Relaxed crystal structures

Sn2As2Se5 (P-3m1), relaxed in HSE06+D3:
{"group": "P-3m1", "cell": {"a": 3.897, "c": 15.897}, "sites": [["Sn", "2d", "1/3", "2/3", 0.1171], ["As", "2c", 0, 0, 0.3372], ["Se", "1a", 0, 0, 0], ["Se", "2d", "1/3", "2/3", 0.4209], ["Se", "2d", "1/3", "2/3", 0.769]]}

Ge2P2Se5 (P-3m1), relaxed in HSE06+D3:
{"group": "P-3m1", "cell": {"a": 3.7, "c": 15.3}, "sites": [["Ge", "2d", "1/3", "2/3", 0.1109], ["P", "2c", 0, 0, 0.3245], ["Se", "1a", 0, 0, 0], ["Se", "2d", "1/3", "2/3", 0.4098], ["Se", "2d", "1/3", "2/3", 0.7808]]}

Ge2Sb2Se5 (P-3m1), relaxed in HSE06+D3:
{"group": "P-3m1", "cell": {"a": 3.944, "c": 15.751}, "sites": [["Ge", "2d", "1/3", "2/3", 0.1012], ["Sb", "2c", 0, 0, 0.3198], ["Se", "1a", 0, 0, 0], ["Se", "2d", "1/3", "2/3", 0.4176], ["Se", "2d", "1/3", "2/3", 0.7997]]}
